Relaxed structures from a DFT study of randomly placed interstitial B atoms in Al (Fm-3m); 2.9 per 100 lattice sites

They can include metastable forms, forms that only their symmetry keeps from distorting, and reference structures, such as a clean host or a free molecule. Many lattices were held, and may come from another functional. Learned potentials proposed many of the starting structures, and made any amorphous part.

A periodic cell (208 Al and 6 B atoms), relaxed in PBEsol with the lattice free:
214
Lattice="4.0467 -10.0792 10.0784 4.0521 -8.095 -12.1278 14.1702 6.0563 0.006" pbc="T T T"
Al 6.123 -8.143 -10.083
Al 8.08 -6.13 -10.05
Al 12.18 -6.121 -10.081
Al 14.157 -4.071 -10.095
Al 18.229 -4.059 -10.095
Al 16.167 -2.048 -10.058
Al 10.114 -4.073 -9.979
Al 16.216 -4.095 -8.205
Al 14.128 -2.004 -8.188
Al 6.078 -10.109 -8.111
Al 10.134 -10.109 -8.094
Al 4.081 -8.063 -8.117
Al 8.109 -8.113 -8.073
Al 12.151 -8.1 -8.091
Al 6.093 -6.07 -8.061
Al 10.132 -6.105 -8.068
Al 14.153 -6.108 -8.127
Al 18.274 -6.119 -8.135
Al 8.107 -4.068 -8.064
Al 12.133 -4.084 -8.114
Al 16.202 0.029 -8.101
Al 10.149 -12.082 -6.059
Al 8.094 -10.092 -6.053
Al 12.158 -10.098 -6.09
Al 6.084 -8.062 -6.062
Al 10.126 -8.098 -6.058
Al 14.158 -8.079 -6.087
Al 18.24 -8.121 -6.07
Al 16.227 -6.28 -6.079
Al 4.042 -6.077 -6.054
Al 8.11 -6.07 -6.062
Al 12.158 -6.064 -6.07
B 16.298 -4.166 -6.064
Al 10.129 -4.069 -6.072
Al 14.129 -4.071 -6.059
Al 18.409 -4.057 -6.066
Al 2.045 -4.049 -6.052
Al 8.124 -2.035 -6.054
Al 11.924 -1.992 -6.051
Al 16.21 -1.989 -6.059
B 14.035 -1.892 -6.051
Al 14.125 0.22 -6.051
Al 6.058 -12.122 -6.047
Al 6.082 -4.055 -6.044
Al 10.176 -14.117 -4.111
Al 8.111 -12.111 -4.075
Al 12.134 -12.08 -4.101
Al 16.232 -12.079 -4.094
Al 10.132 -10.09 -4.055
Al 14.182 -10.085 -4.084
Al 18.211 -10.097 -4.06
Al 12.15 -8.083 -4.068
Al 20.22 -8.076 -4.088
Al 10.122 -6.063 -4.062
Al 8.117 -4.039 -4.051
Al 6.082 -10.098 -4.031
Al 4.079 -8.05 -4.019
Al 8.097 -8.066 -4.047
Al 16.196 -8.101 -4.026
Al 6.086 -6.056 -4.045
Al 14.134 -6.101 -4.013
Al 18.253 -6.107 -4.006
Al 12.11 -4.08 -4.011
Al 4.061 -4.048 -4.035
Al 6.097 -2.032 -4.042
Al 10.103 -2.02 -4.004
Al 8.105 -0.011 -4.037
Al 16.223 0.03 -3.997
Al 12.083 0.061 -3.981
Al 14.159 2.04 -4.011
Al 16.215 -4.067 -3.923
Al 14.137 -1.99 -3.91
Al 10.244 -16.196 -2.05
Al 8.12 -14.029 -2.083
Al 6.052 -12.149 -2.066
Al 10.177 -12.131 -2.076
Al 14.167 -11.995 -2.051
Al 8.109 -10.1 -2.148
Al 12.148 -10.076 -2.067
Al 10.164 -8.029 -2.07
Al 8.109 -6.056 -2.05
B 8.097 -16.176 -2.028
Al 12.039 -14.138 -2.042
B 14.176 -14.142 -2.042
Al 16.315 -14.144 -2.048
Al 18.213 -12.116 -2.025
Al 16.205 -10.104 -2.026
Al 20.122 -10.091 -2.035
Al 14.169 -8.094 -2.031
Al 18.206 -8.071 -2.02
Al 6.052 -8.045 -2.049
Al 12.154 -6.056 -2.018
Al 16.181 -6.073 -2.029
Al 4.051 -6.05 -2.009
Al 2.02 -4.027 -2.021
Al 6.085 -4.045 -2.03
Al 10.118 -4.045 -2.026
Al 14.16 -4.045 -2.028
Al 18.237 -4.038 -2.039
Al 4.063 -2.029 -2.042
Al 8.093 -2.03 -2.013
Al 12.121 -2.025 -2.025
Al 16.209 -2.006 -2.026
Al 6.078 -0.012 -2.048
Al 10.105 -0.011 -2.006
Al 14.162 0.027 -2.022
Al 12.129 2.035 -2.003
Al 14.156 4.024 -2.017
Al 10.177 -14.118 0.029
Al 8.115 -12.256 0.011
Al 12.118 -12.087 0.002
Al 16.194 -12.083 0.009
Al 5.983 -10.098 -0.011
B 8.136 -10.117 -0.009
Al 10.265 -10.069 -0.02
Al 14.145 -10.08 -0.015
Al 18.203 -10.075 -0.002
Al 4.05 -8.075 -0.015
Al 12.158 -8.05 -0.011
Al 16.178 -8.066 -0.02
Al 8.106 -7.964 -0.009
Al 20.199 -8.032 0.014
Al 6.086 -6.05 -0.016
Al 10.136 -6.046 -0.011
Al 14.173 -6.049 -0.013
Al 18.209 -6.05 -0.027
Al 8.105 -4.051 -0.013
Al 4.065 -4.021 -0.022
Al 12.149 -4.033 -0.014
Al 16.202 -4.037 -0.035
Al 2.047 -2.026 -0.017
Al 6.082 -2.014 -0.017
Al 10.115 -2.037 -0.005
Al 14.167 -2.016 -0.043
Al 4.055 -0.027 -0.02
Al 8.103 -0.017 -0.001
Al 12.142 -0.013 -0.024
Al 16.179 0.014 -0.015
Al 6.074 1.888 -0.005
Al 10.113 1.993 -0.002
Al 14.155 2.035 -0.002
Al 12.11 4.035 0.028
Al 14.167 5.91 0.009
Al 8.111 -16.127 0.109
Al 4.051 -6.048 1.874
Al 8.109 -14.123 2.042
Al 6.041 -12.143 2.046
Al 14.145 -12.095 1.977
Al 12.157 -10.077 2.021
Al 16.113 -10.024 1.967
Al 6.078 -8.077 2.003
Al 10.158 -8.031 2.043
Al 14.139 -8.039 2.01
Al 18.193 -8.047 1.98
Al 8.106 -6.046 2.007
Al 12.133 -6.034 2.003
Al 16.188 -6.045 1.996
Al 1.998 -3.997 1.961
Al 6.119 -4 1.975
Al 10.117 -4.031 2.01
Al 14.164 -4.036 1.989
Al 18.217 -4.047 2
Al 16.154 -2.055 1.96
Al 4.07 -2.019 1.99
Al 8.106 -2.015 2.014
Al 12.155 -2.031 1.987
Al 6.076 -0.011 2.031
Al 10.136 -0.017 1.998
Al 14.163 -0.008 1.973
Al 12.141 1.998 2.003
Al 10.174 -12.149 2.053
Al 8.108 -10.098 2.131
Al 8.113 -12.123 4.039
Al 6.073 -10.097 4.028
Al 10.157 -10.096 4.021
Al 14.142 -10.038 4.035
Al 4.044 -8.197 4.019
Al 8.111 -8.07 4.021
Al 12.135 -8.043 4.037
Al 16.148 -8.024 4.023
Al 6.179 -6.052 4.015
Al 18.207 -6.051 4.022
B 4.03 -6.047 4.015
Al 10.111 -6.032 4.037
Al 14.142 -6.028 4.017
Al 8.099 -4.015 4.029
Al 12.129 -4.029 4.017
Al 16.173 -4.045 4.014
Al 4.041 -3.907 4.025
Al 10.128 -2 4.018
Al 14.151 -2.042 4.011
Al 12.159 -0.017 3.989
Al 16.068 -0.038 4.017
Al 6.07 -12.118 6.026
Al 8.12 -10.099 6.012
Al 10.122 -8.075 6.031
Al 14.155 -8.036 6.046
Al 8.096 -6.042 6.041
Al 12.146 -6.033 6.043
Al 16.182 -6.044 6.039
Al 10.127 -4.004 6.039
Al 14.152 -4.029 6.033
Al 12.142 -1.994 6.034
Al 6.117 -8.106 6.054
Al 18.21 -4.061 6.05
Al 16.149 -2.075 6.076
Al 4.061 -6.049 6.157
Al 4.054 -8.111 7.95
Al 10.121 -6.039 7.941
Al 6.107 -10.137 8.012
Al 8.081 -8.099 8.011
Al 12.172 -8.103 8.023
Al 16.147 -4.073 8.048
Al 14.16 -6.042 8.054

A periodic cell (208 Al and 6 B atoms), relaxed in PBEsol with the lattice free:
214
Lattice="4.0266 -8.0885 -12.1159 -12.131 4.0395 -8.0911 8.0819 12.1338 -4.0297" pbc="T T T"
Al -4.051 2.013 -22.208
Al -2.061 3.992 -22.164
Al -0.008 6.053 -22.068
Al -6.066 -2.019 -20.185
Al -4.059 -0.005 -20.198
Al -2.037 2.004 -20.172
Al -4.067 4.029 -20.191
Al -0.024 4.022 -20.174
Al -2.051 6.056 -20.199
Al 2.027 6.064 -20.17
Al 5.934 6.079 -20.188
Al -0.019 8.104 -20.202
Al -8.102 -2.019 -18.163
Al -4.064 -2.012 -18.183
Al -6.088 0.007 -18.186
Al -2.042 -0.027 -18.177
Al 1.997 0.009 -18.174
Al -4.081 2.013 -18.193
Al -0.011 2.013 -18.166
Al 4.017 2.012 -18.178
Al -2.04 4.043 -18.188
Al 2.007 4.04 -18.172
Al -4.053 6.061 -18.187
Al -0.028 6.066 -18.2
Al -2.038 8.085 -18.2
Al 1.994 8.075 -18.189
Al -0.033 10.111 -18.178
Al -6.049 -4.004 -18.142
Al 6.018 4.012 -18.132
Al 4.026 6.062 -18.145
Al -2.05 2.014 -16.287
Al -0.015 -3.882 -16.156
Al -6.1 -2.014 -16.153
Al -2.056 -2.009 -16.173
Al -8.104 0.01 -16.163
Al -4.103 -0.027 -16.195
Al 0.02 -0.05 -16.183
Al -6.083 2.018 -16.179
Al 2.013 2.018 -16.172
Al 4.022 4.029 -16.152
Al -4.091 4.068 -16.208
Al 0.005 4.074 -16.206
Al -6.077 6.053 -16.16
Al -2.04 6.067 -16.198
Al 1.988 6.059 -16.172
Al 6.039 6.07 -16.151
Al -4.049 8.077 -16.168
Al -0.032 8.069 -16.189
Al 4.017 8.099 -16.165
Al -2.049 10.093 -16.18
Al 1.991 10.09 -16.186
Al -4.055 -4.025 -16.149
Al 2.023 -2.021 -16.133
Al 4.005 0.033 -16.115
Al 6.06 2.012 -16.137
Al 8.072 4.049 -16.147
Al 4.02 6.066 -14.262
Al -4.083 -2.01 -14.154
Al -2.036 -0.125 -14.152
Al -8.081 2.028 -14.157
Al 1.974 4.024 -14.168
Al 6.083 4.015 -14.168
Al -6.071 4.059 -14.154
Al -2.035 4.173 -14.151
Al -4.063 6.07 -14.154
Al -0.011 6.066 -14.158
Al 8.082 6.071 -14.156
Al -6.065 8.068 -14.15
Al 1.972 8.119 -14.193
Al 6.09 8.108 -14.164
Al -4.059 10.091 -14.155
Al -0.072 10.054 -14.186
Al -2.01 12.088 -14.2
Al -2.071 -3.99 -14.099
Al 2.049 -4 -14.085
Al 0.006 -2.017 -14.114
Al 4.027 -2.019 -14.119
Al -6.092 -0.005 -14.144
Al 2.014 -0.023 -14.126
Al 6.053 0.016 -14.118
Al -4.182 2.021 -14.144
B -2.037 2.029 -14.139
Al 0.107 1.999 -14.142
Al 4.028 2.023 -14.146
Al 8.068 2.012 -14.101
Al 10.06 4.079 -14.091
Al -2.047 8.065 -14.141
Al -0.005 -6.055 -13.986
Al -8.121 -0.004 -12.158
B 1.964 12.118 -12.197
Al 4.032 -7.979 -12.099
Al 2.024 -6.058 -12.106
Al 4.038 -4.053 -12.101
Al -0.005 -4.021 -12.11
Al -2.029 -2.008 -12.106
Al 2.018 -2.02 -12.097
Al 6.048 -2.022 -12.125
Al -4.067 -0.026 -12.1
Al 0.02 -0.04 -12.075
Al 4.03 0 -12.121
Al -10.096 2.022 -12.148
Al -6.082 2.049 -12.123
Al 1.997 2.01 -12.109
Al 6.059 2.018 -12.102
Al 4.025 3.907 -12.11
Al 8.076 4.024 -12.115
Al -8.085 4.055 -12.14
Al -4.088 4.088 -12.092
Al 0.017 4.062 -12.09
B 4.032 6.047 -12.108
Al -6.07 6.075 -12.132
Al -2.034 6.064 -12.119
Al 1.887 6.085 -12.117
Al 6.179 6.065 -12.128
Al 10.088 6.075 -12.115
Al -4.063 8.087 -12.131
Al -0.041 8.089 -12.126
Al 8.091 8.101 -12.109
Al 4.057 8.194 -12.114
Al 1.983 9.974 -12.132
Al -6.076 10.093 -12.107
Al -2.041 10.069 -12.127
Al -4.047 11.979 -12.114
Al -0.169 12.097 -12.128
B -4.038 14.119 -12.096
Al -1.904 14.188 -12.119
Al -2.026 2.014 -11.991
Al -6.108 -0.004 -10.283
Al -4.018 -2.066 -10.156
Al -8.131 2.06 -10.166
Al 2.015 -4.039 -10.091
Al -0.005 -2.016 -10.074
Al 4.025 -2.022 -10.103
Al -2.035 -0.015 -10.099
Al 2.025 -0.001 -10.092
Al 6.042 -0.013 -10.104
Al -4.044 2.049 -10.127
Al 0.003 2.008 -10.106
Al 4.037 2.003 -10.077
Al -6.084 4.047 -10.114
Al 1.986 3.99 -10.063
Al 6.093 4.006 -10.065
Al -10.088 4.08 -10.143
Al -2.033 4.063 -10.102
Al -8.088 6.064 -10.094
Al -4.058 6.078 -10.108
Al -0.033 6.067 -10.087
Al 8.081 6.063 -10.098
Al -6.061 8.094 -10.095
Al -2.045 8.083 -10.108
Al 1.978 8.12 -10.052
Al 6.105 8.117 -10.064
Al -4.049 10.094 -10.071
Al -0.041 10.079 -10.069
Al 4.053 10.088 -10.074
Al -0.044 14.189 -10.062
Al 4.062 6.072 -9.961
Al -1.998 12.093 -10.039
Al 1.978 12.108 -10.037
Al 1.984 6.057 -8.189
Al -2.011 -2.037 -8.072
Al 2.023 -2.007 -8.072
Al -3.96 -0.015 -8.084
Al -0.003 0.012 -8.085
Al 4.042 -0.007 -8.072
Al -2.02 2.025 -8.099
Al 2.023 2.003 -8.088
Al -6.091 2.131 -8.076
Al -0.04 4.012 -8.12
Al 4.074 3.999 -8.109
Al -8.097 4.064 -8.083
Al -4.041 4.056 -8.096
Al -6.062 6.063 -8.096
Al -2.036 6.076 -8.087
Al 6.09 6.069 -8.089
Al -4.051 8.088 -8.072
Al -0.041 8.105 -8.101
Al 4.065 8.143 -8.103
Al 8.077 8.072 -8.078
Al -2.043 10.101 -8.063
Al 2.006 10.113 -8.086
Al 6.066 10.127 -8.065
Al -0.014 12.123 -8.059
Al 4.038 12.051 -8.08
Al 8.095 10.111 -6.161
Al 2.012 -4.034 -6.072
Al 0.009 -2.015 -6.058
Al -1.994 -0.034 -6.084
Al 2.024 0.012 -6.058
Al -4.03 2.049 -6.149
Al -0.015 2.02 -6.088
Al 4.046 2.018 -6.055
Al 2.017 3.911 -6.066
Al -6.099 4.087 -6.087
Al -1.999 4.064 -6.1
Al -4.039 6.067 -6.084
Al 4.171 6.051 -6.057
Al 6.04 8.072 -6.084
Al 2.035 8.201 -6.052
Al -0.117 6.074 -6.043
B 2.029 6.054 -6.036
Al 4.059 10.124 -6.049
Al 6.078 12.144 -6.046
Al 0.021 0.001 -4.039
Al -1.896 2.009 -4.043
Al 2.006 2.028 -4.026
B -4.035 2.073 -3.998
Al -0.033 4.03 -4.008
Al 4.063 4.004 -3.996
Al 4.08 8.099 -3.997
Al 5.948 10.118 -4.023
Al 2.028 6.064 -3.888
Al 0.009 2.029 -2.011
Al 2.017 4.027 -2.002

A periodic cell (208 Al and 6 B atoms), relaxed in PBEsol with the lattice free:
214
Lattice="0.0049 8.1009 12.1016 -0.0312 -12.1428 8.0619 16.1691 0.0317 -0.0147" pbc="T T T"
Al 0.002 0.004 0.019
Al 0 -2.045 2.008
Al 4.061 -2.008 1.996
Al 8.069 -2.012 2.01
Al 12.103 -2.002 1.991
Al 2.046 -0.003 1.989
Al 6.072 0.015 1.99
Al 10.097 0.021 2.014
Al 14.13 0.033 2.005
Al 0.011 0 3.9
Al 14.12 2.062 3.946
Al 4.046 -4.037 4.009
Al 8.081 -4.04 4.01
Al 12.102 -4.033 4.01
Al 16.151 -4.047 3.968
Al 2.067 -2.063 3.967
Al 6.061 -2.016 4.006
Al 10.082 -2.016 4.009
Al 14.096 -2.039 3.972
Al 4.068 -0.01 4.001
Al 8.06 0.013 4.001
Al 12.108 0.005 4.005
Al 2.114 2.007 3.953
Al 6.06 2.028 4.008
Al 10.067 2.056 4.004
Al 12.113 2.061 5.846
Al 4.039 -6.075 5.895
Al 1.968 -8.12 6.01
Al 6.086 -8.119 5.997
Al 10.081 -8.08 6.034
Al 14.12 -8.068 6.033
Al 8.079 -6.058 6.016
Al 12.095 -6.072 6.011
Al 16.141 -6.035 6.009
Al 14.096 -4.054 6.008
Al 2.006 -4.024 5.996
Al 6.093 -4.014 5.994
Al 10.084 -4.045 6.02
Al 16.138 -2.202 6.003
Al 4.048 -2.037 6.017
Al 8.062 -2.021 6.027
Al 12.098 -2.021 6.016
B 0.055 -0.128 6.043
Al 2.179 0 6.041
Al 6.068 -0.01 6.035
Al 10.04 -0.02 5.979
Al 14.072 0.006 6.003
Al 0.015 2.017 5.997
Al 4.096 2.008 6.047
Al 8.042 2.039 5.999
Al 6.067 -10.112 8.044
Al 4.041 -8.213 8.04
Al 8.077 -8.093 8.046
Al 12.087 -8.06 8.048
Al 16.14 -8.06 8.043
Al 1.892 -6.064 8.044
B 4.037 -6.068 8.032
Al 6.179 -6.07 8.038
Al 10.067 -6.052 8.041
Al 14.132 -6.038 8.036
Al 12.097 -4.056 8.009
Al 10.042 -2.052 8.011
Al 14.123 -2.075 8.039
Al 12.072 -0.085 8.041
B 11.907 2.06 7.954
Al 14.09 2.103 8.041
Al 12.079 -12.09 8.083
Al 1.992 -10.114 8.054
Al 10.077 -10.094 8.054
Al 14.104 -10.066 8.071
Al -0.008 -4.047 8.069
Al 8.057 -4.034 8.05
Al 4.046 -3.924 8.055
Al 2.036 -2.045 8.086
Al 6.058 -2.024 8.06
Al 4.063 -0.009 8.08
Al 8.05 -0.024 8.051
Al 2.086 2.026 8.128
Al 6.071 2.034 8.07
Al 9.818 2.04 8.053
Al 0.134 4.09 8.077
Al 4.08 4.063 8.094
Al 8.052 4.105 8.071
Al 12.018 4.199 8.077
Al 16.128 0.084 8.157
B 14.167 4.274 8.189
Al -0.018 -10.129 10.033
Al 12.097 -6.028 10.05
Al 4.045 -10.126 10.059
Al 8.064 -10.109 10.052
Al 12.078 -10.076 10.08
Al 2.016 -8.112 10.074
Al 6.091 -8.12 10.084
Al 10.079 -8.062 10.072
Al 14.09 -8.042 10.051
Al 8.056 -6.063 10.08
Al -0.007 -6.047 10.074
Al 10.044 -4.051 10.068
Al 1.99 -3.999 10.108
Al 6.074 -4.007 10.113
Al 14.166 -4.034 10.061
Al 12.096 -2.255 10.084
Al -0.011 -2.021 10.064
Al 4.04 -2.003 10.099
Al 8.055 -2.036 10.077
Al 2.023 0.005 10.083
Al 6.067 0.016 10.089
Al 9.935 -0.031 10.132
Al 14.223 0.024 10.123
Al 0.024 2.029 10.132
Al 4.058 2.033 10.096
Al 8.044 2.05 10.127
Al 12.049 2.021 10.135
Al 2.042 4.069 10.095
Al 6.063 4.068 10.095
Al 10.04 4.113 10.134
Al 0.059 6.139 10.149
Al 4.06 6.088 10.089
Al 8.067 6.109 10.087
Al 4.056 -6.05 10.175
B 12.083 -0.154 10.224
Al 12.066 6.155 10.161
Al 14.138 4.088 10.289
Al -0.013 -8.091 11.864
Al 4.065 -8.09 12.05
Al 8.043 -8.072 12.077
Al 12.103 -8.031 12.091
Al 6.057 -6.054 12.098
Al 2.056 -6.022 12.052
Al 10.072 -6.034 12.08
Al 14.089 -5.989 12.061
Al -0.001 -4.029 12.076
Al 4.044 -4.007 12.098
Al 8.056 -4.047 12.103
Al 12.092 -4.029 12.123
Al 2.015 -2.005 12.103
Al 6.058 -1.997 12.099
Al 14.183 -2.041 12.13
Al -0.002 -0.007 12.112
Al 4.038 0.019 12.105
Al 8.048 0.012 12.127
Al 2.034 2.03 12.103
Al 6.045 2.038 12.125
Al 10.044 2.076 12.138
Al 14.161 2.055 12.141
Al 0.031 4.056 12.107
Al 4.047 4.065 12.108
Al 8.052 4.075 12.113
Al 12.086 4.066 12.101
Al 2.051 6.088 12.113
Al 6.068 6.097 12.095
Al 10.077 6.105 12.117
Al 14.141 6.135 12.114
Al 8.096 8.109 12.096
Al 10.019 -2.064 12.157
Al 12.105 -0.006 12.332
B 0.164 -7.986 13.958
Al 2.261 -8.088 14.088
Al 6.043 -8.074 14.109
Al 10.014 -8.023 14.055
Al 14.158 -8 14.066
Al 4.052 -6.019 14.1
Al 8.043 -6.037 14.114
Al 12.057 -6.006 14.086
Al 0.025 -5.862 14.092
Al 2.047 -4.011 14.113
Al 6.053 -4.014 14.103
Al 10.062 -4.03 14.141
Al 14.116 -3.994 14.107
Al 0.005 -2.029 14.13
Al 4.043 -2.001 14.11
Al 8.043 -2.002 14.128
Al 12.093 -2.034 14.146
Al 2.019 0.008 14.118
Al 6.043 0.015 14.129
Al 10.056 0.015 14.132
Al 14.162 0.002 14.134
Al 0 2.005 14.105
Al 4.036 2.038 14.127
Al 8.06 2.038 14.117
Al 12.11 2.069 14.121
Al 2.032 4.042 14.105
Al 6.054 4.069 14.113
Al 10.088 4.073 14.114
Al 14.138 4.072 14.086
Al 6.03 -6.036 16.127
Al 10.04 -6.026 16.144
Al 4.044 -4.022 16.123
Al 8.046 -4.009 16.135
Al 2.028 -2.004 16.132
Al 6.042 -2.012 16.13
Al 10.068 -1.994 16.137
Al 14.129 -1.998 16.138
Al -0.01 -0.002 16.139
Al 4.032 -0.002 16.118
Al 8.066 0.018 16.13
Al 12.108 0.013 16.118
Al 1.999 2.027 16.122
Al 6.074 2.04 16.114
Al 10.09 2.033 16.109
Al 14.131 2.037 16.099
Al 2.053 -6.002 16.167
Al 14.14 -5.776 16.168
Al 0.021 -3.993 16.163
Al 12.065 -4.014 16.153
Al 6.037 -4.026 18.148
Al 4.034 -2.008 18.125
Al 12.099 -1.993 18.14
Al 2.02 -4.014 18.158
Al 10.061 -4.009 18.155
Al 14.117 -3.978 18.199
Al 8.067 -2.006 18.151
Al 16.143 -1.978 18.157
Al 4.027 -4.022 20.149
